Relaxed surfaces of AgNbO3 (R-3)

Miller indices refer to the conventional cell with roughly a = 5.4 Å, c = 16.4 Å. A slab's termination, or an adsorbate's site, needn't be the most stable one. Unless it was free, the lattice is the bulk crystal's, which may come from another functional.

A (10-17) slab (10 Ag, 10 Nb and 30 O atoms), relaxed in r2SCAN:
50
Lattice="5.3584 0 0 -2.6792 12.1121 0 0 0 25.5675" pbc="T T F"
O -1.571 9.604 7.655
O 0.979 10.419 7.851
Ag 2.69 0.38 8.064
O 0.485 0.214 8.592
O -0.453 7.141 8.776
Nb 2.608 10.494 8.817
Nb -0.117 8.927 8.856
O 3.699 1.985 9.309
Ag 0.127 5.088 9.56
Ag 2.718 6.783 9.683
O 1.654 8.861 9.671
O 0.932 2.956 9.82
O -1.152 9.777 10.154
Nb -0.069 1.133 10.392
O 1.984 11.445 10.607
Nb 2.625 2.788 10.667
O 3.23 4.598 10.665
O 1.618 1.014 11.268
O 1.085 6.143 11.558
O 4.21 1.894 11.771
Ag 0.005 11.016 11.878
Ag 2.637 9.243 12.007
O 3.686 7.02 12.054
O 2.099 3.437 12.596
Nb 2.681 5.252 12.635
Nb -0.002 6.86 12.933
O 0.58 8.675 12.971
O -1.007 5.093 13.514
Ag 0.042 2.869 13.561
Ag 2.674 1.096 13.689
O -1.53 10.219 13.797
O 1.595 5.969 14.01
O 1.062 11.098 14.3
O -0.551 7.515 14.902
Nb 0.054 9.324 14.901
O 0.695 0.667 14.961
Nb 2.748 10.979 15.176
O 3.831 2.335 15.414
O 1.747 9.156 15.747
O 1.026 3.251 15.896
Ag -0.039 5.329 15.884
Ag 2.553 7.024 16.008
O -1.019 10.127 16.258
Nb 2.796 3.186 16.712
Nb 0.071 1.618 16.751
O 3.133 4.972 16.792
O 2.194 11.898 16.976
Ag -0.011 11.732 17.504
O 1.7 1.693 17.716
O 4.25 2.508 17.912

A (11-20) slab (8 Ag, 8 Nb and 24 O atoms), relaxed in r2SCAN:
40
Lattice="6.2475 0 0 1.6518 8.0632 0 0 0 24.9963" pbc="T T F"
O 5.837 5.749 7.038
O 1.319 1.977 7.147
Ag 6.678 3.847 7.084
O 3.551 7.265 8.158
Nb 2.07 1.101 8.516
Nb 5.471 6.691 8.521
O 3.992 0.56 8.554
Ag 2.603 5.104 8.674
O 2.666 2.901 9.452
O 6.989 6.195 9.619
O 4.574 5.776 10.076
O 1.123 1.029 10.177
O 6.111 3.393 10.608
Ag 5.017 1.163 10.957
Nb 1.787 2.781 11.138
Nb 6.068 5.176 11.173
Ag 2.714 6.951 11.239
O 1.771 4.615 11.696
O 6.622 7.035 12.139
O 3.193 2.052 12.19
O 0.757 1.98 12.806
O 5.227 5.06 12.857
O 3.83 7.48 13.3
Ag 2.887 5.144 13.757
Nb 5.781 6.918 13.823
Nb 2.162 1.25 13.858
Ag 5.18 2.869 14.039
O 4.086 0.639 14.388
O 2.827 3.002 14.819
O 7.275 6.319 14.921
O 4.86 5.9 15.378
O 1.283 1.131 15.544
Ag 2.999 6.991 16.322
O 6.205 3.471 16.443
Nb 1.879 2.93 16.48
Nb 6.378 5.404 16.476
O 2.051 4.83 16.838
O 2.63 2.055 17.85
Ag 3.519 0.185 17.912
O 6.012 6.346 17.959

A (0001) slab (6 Ag, 6 Nb and 18 O atoms), relaxed in r2SCAN:
30
Lattice="5.3584 0 0 -2.6792 4.6405 0 0 0 30.2124" pbc="T T F"
Ag 0 0 7.812
O 2.12 0.042 8.554
O 4.262 1.815 8.554
O 1.655 2.783 8.554
Nb 0 3.094 9.431
Nb 2.679 1.547 9.904
O 1.007 1.824 10.784
O -1.603 2.856 10.784
O 0.596 4.6 10.784
Ag 0 0 11.971
Ag 0 3.094 12.813
O 1.59 0.24 13.992
O 4.355 1.257 13.992
O 2.092 3.143 13.992
Nb 2.679 1.547 14.839
Nb 0 0 15.373
O 3.683 0.29 16.22
O 1.089 1.306 16.22
O 3.266 3.044 16.22
Ag 0 3.094 17.4
Ag 2.679 1.547 18.242
O -0.596 1.587 19.428
O 1.603 3.331 19.428
O -1.007 4.363 19.428
Nb 0 0 20.308
Nb 0 3.094 20.782
O 0.559 1.505 21.659
O -1.655 3.404 21.659
O 1.096 4.372 21.659
Ag 2.679 1.547 22.401

A (01-12) slab (6 Ag, 6 Nb and 18 O atoms), relaxed in r2SCAN:
30
Lattice="5.3584 0 0 0 6.2475 0 0 0 25.686" pbc="T T F"
O 0.353 3.564 6.812
Ag 1.114 5.466 7.256
O 1.602 1.171 7.922
Nb 0.131 2.486 8.233
O 4.3 0.87 8.487
O 3.875 3.261 9.063
Nb 2.818 1.663 9.476
O 1.227 2.884 9.749
Ag 5.223 5.236 9.755
O 2.051 6.1 10.236
O 3.382 1.645 11.317
O 4.332 5.136 11.91
Ag 5.341 2.821 11.996
Nb 2.669 6.061 12.021
O 1.563 4.684 12.791
O 1.116 0.917 12.895
Ag 2.696 2.781 13.69
Nb 0.01 5.788 13.665
O 3.705 0.465 13.776
O 4.656 3.956 14.369
O 0.628 5.749 15.45
Ag 2.814 0.366 15.931
O 1.453 2.718 15.937
Nb 5.22 3.938 16.21
O 4.162 2.34 16.623
O 3.737 4.731 17.199
Nb 2.548 3.115 17.453
O 1.077 4.43 17.764
Ag 1.565 0.136 18.43
O 2.327 2.037 18.874

A (3-2-15) slab (14 Ag, 14 Nb and 42 O atoms), relaxed in r2SCAN:
70
Lattice="6.2475 0 0 2.2979 13.9895 0 0 0 25.6583" pbc="T T F"
O 0.342 1.272 6.715
Ag 4.697 0.613 7.33
O 2.918 3.108 7.775
O 1.588 6.227 7.843
Ag 2.569 8.131 7.804
O 3.434 10.025 7.843
Nb 1.457 1.778 8.022
O 2.753 0.281 8.095
O 0.604 3.493 8.633
Nb 2.157 4.672 8.685
Ag 6.364 7.378 8.895
O 4.032 5.336 9.09
Ag 4.911 2.441 9.442
Nb 4.187 10.522 9.399
O 5.622 11.801 9.441
O 3.152 12.232 9.747
O 1.09 1.07 9.798
O 5.137 8.864 9.754
Nb 4.577 13.49 9.952
O 4.104 0.513 10.451
O 2.122 4.673 10.577
Ag 7.442 11.106 10.892
Nb 4.067 5.426 10.985
O 3.453 10.006 11.198
O 5.505 6.657 11.3
O 5.011 3.817 11.358
O 3.039 7.162 11.361
Ag 1.063 2.835 11.652
Nb 4.446 8.391 11.676
O 4.631 13.444 11.851
O 6.331 9.344 12.115
Nb 4.163 0.378 12.335
Ag 1.145 6.002 12.603
O 7.379 12.745 12.686
O 3.027 2.093 12.79
O 5.518 1.634 12.869
O 3.464 4.971 12.972
Ag 3.451 11.715 13.056
Nb 4.382 3.349 13.323
O 4.513 8.372 13.543
O 6.212 4.273 13.807
Ag 1.235 0.892 14.006
Nb 6.397 9.326 13.983
O 7.805 10.555 14.297
O 5.832 13.9 14.3
O 5.338 11.059 14.358
O 7.39 7.711 14.46
Nb 6.776 12.291 14.673
Ag 3.402 6.611 14.766
O 2.473 13.044 15.082
O 4.442 3.214 15.207
Nb 6.267 4.227 15.706
O 1.208 2.657 15.86
O 1.444 5.485 15.911
O 5.706 8.853 15.904
Ag 3.635 1.287 16.216
O 5.221 5.916 16.217
Nb 6.657 7.195 16.26
O 6.811 12.381 16.569
Ag 4.48 10.339 16.763
O 1.694 0.234 17.025
Nb 2.438 13.045 16.973
Nb 0.841 1.949 17.636
O 5.793 3.446 17.563
O 7.409 7.692 17.815
O 3.007 11.49 17.815
O 5.627 0.62 17.884
Ag 2.027 9.586 17.854
Ag 3.848 3.115 18.328
O 1.955 2.456 18.943

A (3-1-27) slab (16 Ag, 16 Nb and 48 O atoms), relaxed in r2SCAN with the first 30 atoms held:
80
Lattice="9.8212 0 0 0.411 9.8126 0 0 0 26.0292" pbc="T T F"
Nb 4.493 8.482 10.988
O 3.945 0.779 11.134
O 2.392 8.618 11.22
O 4.736 6.676 11.527
Ag 6.569 4.854 11.591
Ag 8.048 7.701 11.637
O 9.881 5.879 11.701
O 2.405 3.937 12.008
O 0.441 1.964 12.094
Nb 0.303 4.073 12.24
Nb 8.467 1.412 12.389
O 8.33 3.521 12.534
O 6.366 1.547 12.621
O 9.121 9.418 12.927
Ag 2.201 0.631 13.037
Ag 1.133 7.596 12.992
O 4.445 8.622 13.102
O 6.79 6.68 13.409
O 4.826 4.706 13.495
Nb 4.688 6.815 13.64
Nb 3.031 4.154 13.789
O 2.894 6.263 13.935
O 0.93 4.29 14.021
O 3.274 2.348 14.328
Ag 5.108 0.526 14.392
Ag 6.586 3.373 14.438
O 8.42 1.551 14.502
O 1.354 9.422 14.809
O 9.211 7.449 14.895
Nb 9.074 9.558 15.041
O 6.814 7.008 7.047
O 4.089 2.79 7.224
O 7.095 3.636 7.243
O 9.218 5.434 7.775
Ag 2.639 1.457 7.887
Nb 7.251 5.525 7.938
Ag 6.581 8.926 7.915
Ag 3.623 5.862 8.116
Nb 5.609 2.923 8.179
O 1.138 0.107 8.505
O 5.468 4.956 8.587
O 5.923 1.098 8.687
O 1.736 6.458 8.865
O 3.817 8.195 9.228
Ag 0.314 1.931 9.414
Nb 9.812 5.784 9.531
Nb 1.748 8.374 9.495
O 7.794 5.87 9.77
O 9.791 7.819 9.864
O 0.348 3.999 10.101
O 5.504 3.014 10.204
O 7.877 1.198 10.632
Ag 3.873 4.689 10.559
O 6.298 8.99 10.669
Nb 5.773 1.215 10.834
Nb 7.383 7.012 15.195
O 5.278 7.029 15.398
O 7.268 9.05 15.36
Ag 9.283 3.538 15.47
O 7.652 5.213 15.825
O 2.987 4.228 15.928
O 3.365 0.408 16.165
O 5.362 2.357 16.26
Nb 3.343 2.443 16.499
Nb 1.997 9.666 16.534
Ag 3.021 6.296 16.615
O 9.339 0.032 16.801
O 1.599 1.769 17.164
O 7.233 7.129 17.343
O 7.688 3.272 17.442
O 2.196 8.12 17.524
Ag 9.533 2.365 17.914
Nb 7.547 5.304 17.85
Nb 5.905 2.702 18.092
Ag 0.695 6.77 18.142
Ag 6.986 9.114 18.114
O 3.938 2.793 18.255
O 6.061 4.591 18.786
O 9.067 5.437 18.805
O 6.341 1.219 18.982

A (2-1-16) slab (12 Ag, 12 Nb and 36 O atoms), relaxed in r2SCAN:
60
Lattice="8.2307 0 0 -3.4885 8.6004 0 0 0 25.0474" pbc="T T F"
O 7.332 0.199 6.553
O -0.262 3.295 6.926
Ag 4.394 6.823 6.889
O 4.863 4.768 7.237
Nb -0.261 1.507 7.605
Ag 3.925 1.755 7.695
O -0.728 5.924 7.658
O 1.591 1.053 7.756
Nb 6.501 4.188 7.912
O 6.086 2.291 8.237
Ag 3.11 4.949 8.534
O 0.08 8.349 9.25
Nb -0.317 6.485 9.4
O -0.134 1.163 9.576
O 2.762 2.479 9.628
O 1.434 5.76 9.62
O -1.415 4.626 9.704
Nb 1.721 0.594 9.788
O -2.12 7.346 9.932
Ag 5.704 0.619 10.031
O 3.486 4.804 11.215
Ag -0.854 2.963 11.305
Nb 3.122 2.945 11.412
O -0.117 6.322 11.512
O 2.662 7.494 11.513
O 2.051 1.088 11.581
O 4.917 2.307 11.568
Nb 1.653 5.675 11.741
Ag 5.617 5.704 11.834
O 1.281 3.797 11.946
O 6.95 1.211 13.102
Ag -0.875 7.904 13.213
Nb 3.089 7.933 13.307
O 3.313 2.701 13.48
O 6.18 3.92 13.466
O 2.08 6.115 13.534
O 4.859 7.286 13.535
Nb 5.108 2.062 13.635
Ag 0.854 2.045 13.743
O 4.745 0.203 13.832
Ag 2.527 4.389 15.017
O -1.368 6.262 15.115
O 1.415 0.381 15.343
Nb -1.721 4.414 15.26
O 5.469 2.529 15.419
O 3.308 7.848 15.428
O 0.134 3.845 15.472
Nb 5.059 7.123 15.647
O 4.663 5.259 15.797
Ag 5.121 0.058 16.513
O 2.145 2.716 16.81
Nb 1.73 0.819 17.136
O -1.591 3.955 17.291
Ag 4.306 3.252 17.353
Nb 0.261 3.5 17.442
O -2.761 7.684 17.39
O 3.368 0.24 17.81
O 0.262 1.713 18.122
Ag 0.348 6.786 18.158
O 0.898 4.808 18.495

A (11-26) slab (12 Ag, 12 Nb and 36 O atoms), relaxed in r2SCAN:
60
Lattice="8.2307 0 0 -3.4885 8.6004 0 0 0 25.7273" pbc="T T F"
O -1.28 7.657 7.066
O 2.762 1.878 7.188
O 1.333 6.441 7.597
Ag 4.763 2.14 7.802
Ag 2.987 7.725 7.877
Nb 1.855 0.603 8.081
O -1.889 5.332 8.243
O -0.082 0.436 8.258
Nb -0.279 6.545 8.367
O 6.606 2.623 8.783
O -0.562 8.161 9.418
O 1.416 1.867 9.702
Ag 2.076 4.146 9.776
Nb 6.415 4.278 9.791
O -0.014 5.288 9.859
Nb -0.435 1.468 10.047
O 5.948 0.44 10.266
O 4.574 3.905 10.327
Ag 3.896 1.635 10.484
O 3.117 6.211 10.708
O -0.799 3.017 11.106
O 8.152 0.169 11.392
O -2.145 5.556 11.418
Nb 2.801 7.801 11.668
Ag -1.396 7.79 11.767
Nb 4.329 5.108 12.016
O 2.502 4.069 12.321
Ag 0.32 5.15 12.311
O 1.065 7.453 12.375
O 3.271 1.26 12.699
O 3.978 6.688 13.028
O 6.185 0.496 13.352
Ag 6.93 2.799 13.416
O 4.748 3.88 13.406
Nb 2.92 2.841 13.711
Ag 0.415 0.159 13.961
Nb 4.449 0.148 14.059
O 1.164 2.392 14.31
O -0.902 7.78 14.335
O -0.182 4.931 14.621
O 4.132 1.738 15.019
Ag 3.353 6.313 15.243
O 2.675 4.043 15.401
O 1.302 7.508 15.461
Nb -0.546 6.481 15.68
O -0.967 2.66 15.869
Nb 0.835 3.671 15.936
Ag 5.174 3.802 15.951
O -2.397 6.081 16.025
O 4.324 8.387 16.31
O 0.644 5.326 16.944
Nb 7.528 1.403 17.36
O 0.908 2.616 17.484
O -0.898 7.512 17.469
Nb -2.835 7.345 17.646
Ag 4.262 0.223 17.85
Ag 2.487 5.808 17.925
O 5.916 1.508 18.13
O 4.487 6.07 18.539
O 0.299 0.291 18.661
